Relaxed structures from a DFT study of interstitial Ni at the Ga core of the 30° Shockley partial in GaAs (F-43m)

They can include metastable forms and reference structures, such as a clean host or a free molecule. Learned potentials proposed many of the starting structures, and made any amorphous part.

The defect in the perfect supercell (As288Ga288Ni, charge -2), relaxed in r2SCAN:
577
Lattice="20.8284 -19.6372 0 20.8284 19.6372 0 0 0 16.0337" pbc="T T T"
As 20.834 -17.181 0
Ga 23.147 -16.364 0.001
As 16.207 -13.902 0
As 23.145 -13.91 0
Ga 18.519 -13.086 0.001
Ga 25.457 -13.093 0.001
As 11.572 -10.637 -0.001
As 18.516 -10.634 0
As 25.455 -10.64 0
Ga 13.885 -9.818 0.001
Ga 20.829 -9.816 0.001
Ga 27.767 -9.823 0.001
As 13.886 -7.364 0
As 20.827 -7.363 0
As 27.76 -7.371 0.001
Ga 30.069 -6.554 0.01
Ga 9.258 -6.545 0.001
Ga 16.199 -6.545 0.001
Ga 23.14 -6.545 0.001
As 9.259 -4.091 -0.001
As 16.199 -4.091 -0.001
As 23.141 -4.091 -0.001
As 30.07 -4.105 0.013
As 37.051 -4.09 0.005
Ga 4.633 -3.272 0.001
Ga 11.572 -3.272 0
Ga 18.512 -3.272 0.001
Ga 32.382 -3.297 0.034
As 4.633 -0.818 -0.001
As 11.573 -0.818 -0.001
As 18.512 -0.818 0
As 25.442 -0.82 0.001
As 32.432 -0.777 0.05
As 39.353 -0.816 -0.001
Ga 0.008 0.002 0.001
Ga 6.946 0.001 0.001
Ga 13.886 0.001 0
Ga 20.824 0.001 0.001
Ga 34.744 0.018 0.012
As 6.946 2.455 -0.001
As 13.887 2.455 -0.001
As 20.828 2.455 -0.001
As 27.771 2.457 0
As 34.732 2.469 0.002
Ga 9.259 3.274 0.001
Ga 16.2 3.274 0.001
Ga 23.142 3.274 0.001
Ga 30.087 3.273 0.001
Ga 37.042 3.284 0.001
As 9.259 5.727 -0.001
As 16.201 5.727 -0.001
As 23.143 5.728 -0.001
As 30.086 5.727 -0.001
Ga 11.573 6.547 0
Ga 18.515 6.547 0
Ga 25.457 6.547 0.001
Ga 32.4 6.546 0.001
As 11.574 9.001 -0.001
As 18.516 9.001 -0.001
As 25.458 9.001 -0.001
Ga 13.889 9.818 0.002
Ga 20.829 9.82 0.001
Ga 27.771 9.819 0.001
As 20.831 12.274 -0.001
As 27.773 12.273 -0.001
Ga 16.202 13.094 -0.001
Ga 23.145 13.092 0.001
As 23.149 15.546 0
Ga 18.532 16.367 0.005
Ga 19.677 -16.362 2.006
As 19.675 -13.908 2.004
As 26.617 -13.91 2.004
Ga 15.043 -13.091 2.005
Ga 21.987 -13.091 2.005
As 15.043 -10.636 2.004
As 21.985 -10.637 2.004
As 28.93 -10.637 2.003
Ga 10.414 -9.818 2.005
Ga 17.357 -9.818 2.005
Ga 24.298 -9.82 2.006
As 10.415 -7.364 2.003
As 17.356 -7.364 2.004
As 24.294 -7.366 2.005
As 31.244 -7.365 2.005
Ga 12.728 -6.545 2.005
Ga 19.669 -6.545 2.005
Ga 26.606 -6.549 2.007
Ga 33.559 -6.544 2.003
As 5.79 -4.091 2.003
As 12.729 -4.091 2.003
As 19.67 -4.091 2.003
As 26.6 -4.095 2.007
As 33.572 -4.089 2.007
Ga 8.102 -3.272 2.005
Ga 15.042 -3.272 2.005
Ga 21.983 -3.272 2.005
Ga 28.912 -3.285 2.012
Ga 35.886 -3.265 2.002
As 1.164 -0.818 2.004
As 8.104 -0.818 2.003
As 15.042 -0.818 2.003
As 21.98 -0.818 2.005
As 28.9 -0.83 2.001
As 35.892 -0.813 2.012
Ga 3.476 0.001 2.005
Ga 10.416 0.001 2.005
Ga 17.355 0.001 2.005
Ga 24.291 0.001 2.008
Ga 31.196 0 2.029
Ga 38.203 0.003 2.009
As 3.476 2.455 2.004
As 10.417 2.455 2.003
As 17.358 2.455 2.003
As 24.299 2.455 2.004
As 31.242 2.455 2.004
As 38.194 2.458 2.005
Ga 5.789 3.274 2.005
Ga 12.73 3.274 2.005
Ga 19.671 3.274 2.005
Ga 26.613 3.275 2.006
Ga 33.559 3.273 2.006
As 12.731 5.728 2.003
As 19.672 5.728 2.003
As 26.615 5.728 2.004
As 33.557 5.727 2.004
Ga 8.102 6.546 2.005
Ga 15.044 6.545 2.005
Ga 21.986 6.547 2.005
Ga 28.928 6.547 2.005
As 15.046 8.999 2.005
As 21.987 9.001 2.003
As 28.929 9.001 2.003
Ga 10.415 9.818 2.005
Ga 17.358 9.819 2.005
Ga 24.3 9.819 2.005
As 17.358 12.273 2.003
As 24.302 12.273 2.003
Ga 19.673 13.092 2.005
Ga 26.615 13.092 2.005
As 19.682 15.546 2.008
Ga 21.994 16.366 2.007
As 20.834 -17.182 4.008
Ga 23.147 -16.363 4.01
As 16.202 -13.909 4.008
As 23.146 -13.909 4.008
Ga 18.515 -13.091 4.009
Ga 25.459 -13.091 4.009
As 11.572 -10.636 4.008
As 18.514 -10.637 4.008
As 25.458 -10.637 4.008
Ga 13.885 -9.818 4.009
Ga 20.827 -9.818 4.01
Ga 27.771 -9.818 4.009
As 13.885 -7.364 4.008
As 20.826 -7.365 4.009
As 27.771 -7.364 4.008
Ga 9.258 -6.545 4.009
Ga 16.198 -6.545 4.009
Ga 23.139 -6.546 4.01
Ga 30.085 -6.546 4.01
As 9.26 -4.091 4.007
As 16.199 -4.091 4.008
As 23.137 -4.092 4.01
As 30.087 -4.091 4.009
As 37.033 -4.09 4.008
Ga 4.634 -3.272 4.009
Ga 11.572 -3.272 4.009
Ga 18.512 -3.272 4.008
Ga 25.449 -3.273 4.012
Ga 32.401 -3.271 4.008
As 4.635 -0.818 4.007
As 11.573 -0.818 4.008
As 18.511 -0.819 4.008
As 25.45 -0.819 4.01
As 32.4 -0.818 4.006
As 39.353 -0.817 4.012
Ga 0.009 0.001 4.011
Ga 6.947 0.001 4.009
Ga 13.885 0.001 4.009
Ga 20.823 0.001 4.01
Ga 27.763 0.001 4.014
Ga 34.716 0.003 4.008
As 6.947 2.455 4.008
As 13.887 2.455 4.008
As 20.828 2.455 4.008
As 27.772 2.455 4.008
As 34.717 2.456 4.009
Ga 9.259 3.274 4.009
Ga 16.201 3.273 4.009
Ga 23.142 3.274 4.009
Ga 30.086 3.277 4.01
Ga 37.032 3.274 4.009
As 9.26 5.728 4.008
As 16.202 5.727 4.008
As 23.143 5.728 4.008
As 30.086 5.73 4.008
Ga 11.573 6.546 4.009
Ga 18.515 6.547 4.009
Ga 25.457 6.547 4.009
Ga 32.4 6.547 4.009
As 11.573 9 4.008
As 18.516 9.001 4.008
As 25.458 9.001 4.008
Ga 13.887 9.819 4.009
Ga 20.83 9.819 4.009
Ga 27.771 9.82 4.009
As 13.887 12.273 4.007
As 20.831 12.273 4.007
As 27.773 12.274 4.008
Ga 16.201 13.093 4.009
Ga 23.145 13.092 4.009
As 23.15 15.546 4.009
Ga 18.52 16.366 4.01
Ga 19.675 -16.363 6.013
As 19.674 -13.909 6.012
As 26.617 -13.909 6.012
Ga 15.043 -13.091 6.013
Ga 21.987 -13.091 6.013
As 15.043 -10.637 6.012
As 21.986 -10.637 6.012
As 28.93 -10.637 6.012
Ga 10.414 -9.818 6.013
Ga 17.356 -9.818 6.013
Ga 24.3 -9.818 6.013
As 10.415 -7.364 6.012
As 17.355 -7.364 6.012
As 24.299 -7.364 6.012
As 31.244 -7.365 6.012
Ga 12.728 -6.545 6.013
Ga 19.668 -6.545 6.013
Ga 26.613 -6.545 6.013
Ga 33.558 -6.545 6.013
As 5.791 -4.091 6.012
As 12.729 -4.091 6.012
As 19.667 -4.092 6.012
As 26.613 -4.091 6.012
As 33.558 -4.091 6.011
Ga 8.103 -3.272 6.013
Ga 15.042 -3.272 6.013
Ga 21.979 -3.272 6.013
Ga 28.927 -3.272 6.014
Ga 35.872 -3.272 6.013
As 1.167 -0.818 6.012
As 8.104 -0.818 6.012
As 15.042 -0.818 6.012
As 21.98 -0.818 6.012
As 28.93 -0.817 6.012
As 35.872 -0.818 6.012
Ga 3.479 0.001 6.013
Ga 10.416 0.001 6.013
Ga 17.355 0.001 6.013
Ga 24.292 0.001 6.013
Ga 31.245 0.002 6.014
Ga 38.188 0.001 6.013
As 3.477 2.455 6.012
As 10.417 2.455 6.012
As 17.358 2.454 6.012
As 24.299 2.455 6.012
As 31.243 2.456 6.013
As 38.189 2.455 6.012
Ga 5.789 3.274 6.013
Ga 12.73 3.274 6.013
Ga 19.671 3.274 6.013
Ga 26.613 3.274 6.013
Ga 33.557 3.274 6.014
As 12.731 5.727 6.012
As 19.672 5.728 6.012
As 26.615 5.728 6.012
As 33.558 5.728 6.012
Ga 8.102 6.547 6.013
Ga 15.044 6.546 6.013
Ga 21.986 6.547 6.013
Ga 28.927 6.549 6.013
As 15.045 9 6.012
As 21.987 9 6.012
As 28.929 9.002 6.012
Ga 10.415 9.819 6.013
Ga 17.358 9.82 6.013
Ga 24.301 9.819 6.013
As 17.359 12.274 6.011
As 24.302 12.273 6.012
Ga 19.673 13.092 6.013
Ga 26.615 13.092 6.013
As 19.677 15.546 6.012
Ga 21.991 16.365 6.013
As 20.834 -17.182 8.015
Ga 23.147 -16.363 8.017
As 16.202 -13.909 8.016
As 23.146 -13.909 8.016
Ga 18.515 -13.091 8.018
Ga 25.459 -13.091 8.017
As 11.572 -10.637 8.016
As 18.514 -10.637 8.016
As 25.458 -10.637 8.016
Ga 13.885 -9.818 8.018
Ga 20.828 -9.818 8.017
Ga 27.772 -9.818 8.017
As 13.886 -7.364 8.016
As 20.826 -7.364 8.016
As 27.771 -7.364 8.016
Ga 9.258 -6.545 8.018
Ga 16.198 -6.545 8.018
Ga 23.139 -6.546 8.017
Ga 30.085 -6.546 8.017
As 9.26 -4.091 8.016
As 16.199 -4.091 8.017
As 23.137 -4.092 8.015
As 30.087 -4.092 8.015
As 37.033 -4.09 8.015
Ga 4.634 -3.272 8.017
Ga 11.572 -3.272 8.018
Ga 18.512 -3.272 8.018
Ga 25.449 -3.273 8.014
Ga 32.402 -3.271 8.018
As 4.634 -0.818 8.016
As 11.573 -0.818 8.016
As 18.511 -0.818 8.016
As 25.45 -0.819 8.014
As 32.401 -0.818 8.018
As 39.354 -0.818 8.011
Ga 0.009 0.001 8.015
Ga 6.947 0.001 8.017
Ga 13.885 0.001 8.018
Ga 20.823 0.001 8.017
Ga 27.762 0.001 8.013
Ga 34.716 0.002 8.019
As 6.947 2.455 8.016
As 13.887 2.455 8.016
As 20.828 2.455 8.016
As 27.772 2.455 8.016
As 34.717 2.456 8.016
Ga 9.259 3.274 8.017
Ga 16.2 3.273 8.017
Ga 23.142 3.274 8.018
Ga 30.086 3.277 8.018
Ga 37.032 3.274 8.018
As 9.26 5.728 8.016
As 16.202 5.727 8.015
As 23.143 5.728 8.016
As 30.086 5.73 8.016
Ga 11.573 6.546 8.017
Ga 18.515 6.547 8.017
Ga 25.457 6.547 8.017
Ga 32.4 6.547 8.018
As 11.574 9 8.016
As 18.516 9.001 8.016
As 25.458 9.001 8.016
Ga 13.887 9.819 8.017
Ga 20.829 9.819 8.017
Ga 27.771 9.82 8.018
As 13.887 12.273 8.015
As 20.831 12.273 8.016
As 27.773 12.273 8.016
Ga 16.201 13.092 8.017
Ga 23.145 13.092 8.017
As 23.15 15.546 8.014
Ga 18.52 16.365 8.016
Ga 19.678 -16.362 10.021
As 19.675 -13.908 10.02
As 26.617 -13.91 10.02
Ga 15.043 -13.091 10.022
Ga 21.988 -13.09 10.021
As 15.043 -10.637 10.02
As 21.986 -10.637 10.02
As 28.93 -10.637 10.02
Ga 10.414 -9.818 10.022
Ga 17.357 -9.818 10.022
Ga 24.298 -9.819 10.021
As 10.415 -7.364 10.021
As 17.356 -7.364 10.02
As 24.295 -7.366 10.019
As 31.245 -7.365 10.019
Ga 12.728 -6.545 10.022
Ga 19.669 -6.545 10.022
Ga 26.607 -6.549 10.02
Ga 33.559 -6.545 10.022
As 5.79 -4.091 10.02
As 12.729 -4.091 10.021
As 19.67 -4.091 10.021
As 26.601 -4.095 10.018
As 33.572 -4.089 10.017
Ga 8.102 -3.272 10.022
Ga 15.042 -3.272 10.022
Ga 21.983 -3.272 10.022
Ga 28.914 -3.285 10.015
Ga 35.886 -3.266 10.024
As 1.164 -0.818 10.019
As 8.103 -0.818 10.02
As 15.042 -0.818 10.02
As 21.98 -0.818 10.019
As 28.901 -0.83 10.023
As 35.893 -0.813 10.012
Ga 3.476 0.001 10.021
Ga 10.416 0.001 10.022
Ga 17.355 0.001 10.022
Ga 24.292 0.001 10.019
Ga 31.198 -0.002 10
Ga 38.203 0.003 10.017
As 3.476 2.455 10.02
As 10.417 2.454 10.02
As 17.358 2.455 10.02
As 24.299 2.455 10.02
As 31.243 2.454 10.02
As 38.194 2.457 10.019
Ga 5.789 3.274 10.021
Ga 12.73 3.274 10.022
Ga 19.671 3.274 10.022
Ga 26.613 3.275 10.021
Ga 33.56 3.272 10.022
As 12.731 5.727 10.02
As 19.672 5.728 10.02
As 26.615 5.728 10.02
As 33.557 5.727 10.02
Ga 8.102 6.546 10.021
Ga 15.044 6.545 10.021
Ga 21.985 6.547 10.022
Ga 28.928 6.547 10.022
As 15.045 8.999 10.02
As 21.987 9.001 10.02
As 28.929 9.001 10.021
Ga 10.416 9.818 10.021
Ga 17.358 9.819 10.021
Ga 24.3 9.819 10.022
As 17.359 12.273 10.02
As 24.302 12.273 10.02
Ga 19.673 13.092 10.021
Ga 26.615 13.092 10.022
As 19.683 15.546 10.015
Ga 21.994 16.366 10.019
As 20.835 -17.181 12.024
Ga 23.147 -16.363 12.025
As 16.207 -13.902 12.025
As 23.145 -13.91 12.024
Ga 18.519 -13.086 12.026
Ga 25.458 -13.093 12.025
As 11.572 -10.637 12.025
As 18.516 -10.634 12.025
As 25.455 -10.639 12.024
Ga 13.885 -9.818 12.026
Ga 20.829 -9.816 12.026
Ga 27.767 -9.823 12.025
As 13.886 -7.364 12.025
As 20.828 -7.363 12.025
As 27.76 -7.371 12.023
Ga 30.07 -6.553 12.015
Ga 9.257 -6.545 12.026
Ga 16.199 -6.545 12.026
Ga 23.14 -6.545 12.026
As 9.259 -4.091 12.025
As 16.199 -4.091 12.025
As 23.141 -4.091 12.026
As 30.072 -4.104 12.012
As 37.052 -4.09 12.018
Ga 4.633 -3.272 12.025
Ga 11.572 -3.272 12.026
Ga 18.512 -3.272 12.026
Ga 25.455 -3.274 12.03
Ga 32.385 -3.298 11.993
As 4.633 -0.818 12.024
As 11.573 -0.818 12.025
As 18.512 -0.818 12.024
As 25.443 -0.82 12.023
As 32.432 -0.778 11.978
As 39.353 -0.816 12.024
Ga 0.008 0.002 12.025
Ga 6.946 0.001 12.026
Ga 13.886 0.001 12.026
Ga 20.824 0.001 12.025
Ga 27.75 0.004 12.029
Ga 34.744 0.017 12.013
As 6.946 2.455 12.024
As 13.887 2.455 12.025
As 20.828 2.455 12.024
As 27.771 2.457 12.024
As 34.732 2.468 12.023
Ga 9.259 3.274 12.026
Ga 16.2 3.274 12.026
Ga 23.142 3.274 12.026
Ga 30.088 3.272 12.026
Ga 37.042 3.284 12.025
As 9.26 5.727 12.024
As 16.202 5.727 12.024
As 23.143 5.728 12.024
As 30.086 5.727 12.025
Ga 11.573 6.546 12.026
Ga 18.515 6.547 12.026
Ga 25.457 6.547 12.026
Ga 32.4 6.546 12.026
As 11.574 9.001 12.025
As 18.516 9.001 12.024
As 25.458 9.001 12.025
Ga 13.889 9.818 12.025
Ga 20.829 9.82 12.026
Ga 27.771 9.82 12.026
As 13.887 12.272 12.024
As 20.831 12.274 12.024
As 27.773 12.273 12.025
Ga 16.203 13.093 12.027
Ga 23.145 13.092 12.026
As 23.149 15.546 12.024
Ga 18.532 16.367 12.021
Ga 19.678 -16.361 14.03
As 19.676 -13.907 14.029
As 26.615 -13.912 14.029
Ga 15.046 -13.088 14.03
Ga 21.988 -13.089 14.03
As 15.044 -10.635 14.029
As 21.987 -10.636 14.029
As 28.925 -10.641 14.028
Ga 10.414 -9.818 14.03
Ga 17.357 -9.817 14.03
Ga 24.3 -9.817 14.03
As 10.415 -7.364 14.029
As 17.356 -7.363 14.029
As 24.298 -7.363 14.029
As 31.214 -7.371 14.028
Ga 33.526 -6.584 14.029
Ga 12.728 -6.545 14.03
Ga 19.669 -6.545 14.03
Ga 26.611 -6.542 14.03
As 5.789 -4.091 14.029
As 12.729 -4.091 14.029
As 19.669 -4.091 14.029
As 26.624 -4.087 14.029
As 33.617 -4.128 14.03
Ga 8.102 -3.272 14.03
Ga 15.042 -3.272 14.03
Ga 21.982 -3.273 14.03
Ga 28.946 -3.265 14.031
Ga 35.908 -3.274 14.029
Ni 32.55 -1.992 14.032
As 1.164 -0.818 14.028
As 8.103 -0.818 14.029
As 15.043 -0.818 14.029
As 21.979 -0.819 14.029
As 28.905 -0.81 14.029
As 35.876 -0.817 14.028
Ga 3.476 0.001 14.03
Ga 10.416 0.001 14.03
Ga 17.355 0.001 14.03
Ga 24.29 0.001 14.03
Ga 31.207 0.026 14.032
Ga 38.191 0.002 14.03
As 3.475 2.454 14.029
As 10.416 2.455 14.029
As 17.358 2.455 14.029
As 24.299 2.455 14.029
As 31.255 2.463 14.029
As 38.195 2.458 14.029
Ga 5.788 3.272 14.03
Ga 12.73 3.274 14.03
Ga 19.671 3.274 14.03
Ga 26.613 3.275 14.03
Ga 33.573 3.275 14.031
As 12.73 5.728 14.029
As 19.673 5.728 14.029
As 26.614 5.728 14.029
As 33.56 5.729 14.029
Ga 8.1 6.543 14.03
Ga 15.044 6.546 14.03
Ga 21.986 6.547 14.03
Ga 28.928 6.547 14.03
As 15.045 9 14.029
As 21.987 9.001 14.029
As 28.929 9.001 14.029
Ga 10.41 9.812 14.03
Ga 17.358 9.819 14.03
Ga 24.3 9.819 14.03
As 17.361 12.273 14.028
As 24.302 12.273 14.029
Ga 19.675 13.094 14.03
Ga 26.615 13.092 14.03
As 19.681 15.547 14.028
Ga 21.993 16.366 14.03
Ga 25.455 -3.274 16.031
Ga 27.749 0.004 16.032
As 13.887 12.273 16.031
